Relaxed point defects in Hf2TeS3 (C2/m)

Each is one defect in a periodic cell, named by the atoms that it adds and removes. Nearby atoms may have rearranged, and its site needn't be the most stable one. Unless it was free, the lattice is the bulk crystal's, which may come from another functional.

Hf in place of one Te atom (Hf21S30Te9, charge -2), loosely relaxed in r2SCAN+rVV10:
60
Lattice="-7.1026 9.2902 -0.0398 -7.1026 -9.2902 -0.0398 -5.8039 0 11.4202" pbc="T T T"
S -9.196 -3.679 0.005
S -9.245 0.002 -0.03
S -9.193 3.681 0.01
S -2.016 -1.883 0.069
S -2.016 1.885 0.071
Hf -11.444 -3.769 1.346
Hf -11.454 -0.002 1.319
Hf -11.443 3.768 1.349
Hf -4.257 -1.828 1.389
Hf -4.257 1.822 1.387
S -6.45 -5.513 2.73
S -6.397 -1.824 2.727
S -13.573 -0.001 2.663
S -6.396 1.822 2.727
S -6.45 5.51 2.73
Te -10.143 -5.538 3.142
Te -10.141 5.533 3.145
Te -10.213 -1.862 3.153
Te -2.982 0 3.19
Te -10.212 1.86 3.153
Hf -12.866 -1.921 4.241
Hf -12.865 1.92 4.243
Hf -5.684 -3.569 4.4
Hf -5.63 -0.002 4.422
Hf -5.683 3.568 4.399
S -7.922 -3.677 5.515
S -15.078 -1.832 5.476
S -7.885 0.001 5.514
S -15.078 1.833 5.477
S -7.921 3.678 5.514
S -12.095 -0.001 5.847
S -12.076 -3.691 5.865
S -12.08 3.69 5.868
S -4.755 -1.875 5.961
S -4.755 1.871 5.963
Hf -14.279 -3.774 7.009
Hf -14.224 0.001 6.995
Hf -14.283 3.776 7.011
Hf -7.043 -1.794 7.086
Hf -7.045 1.794 7.086
Hf -4.26 -0.001 7.441
Te -9.886 -5.631 8.119
Te -9.78 -1.865 8.139
Te -9.782 1.872 8.132
Te -9.883 5.636 8.118
S -13.649 -1.837 8.634
S -13.648 1.839 8.635
S -13.546 -5.535 8.671
S -13.544 5.535 8.672
S -6.268 0.001 8.825
Hf -8.524 0.004 9.935
Hf -8.626 -3.676 9.991
Hf -15.787 -1.899 9.96
Hf -15.785 1.906 9.962
Hf -8.628 3.677 9.99
S -18.011 -1.853 11.212
S -18.008 1.856 11.215
S -10.86 -3.68 11.286
S -10.801 -0.002 11.279
S -10.861 3.681 11.286
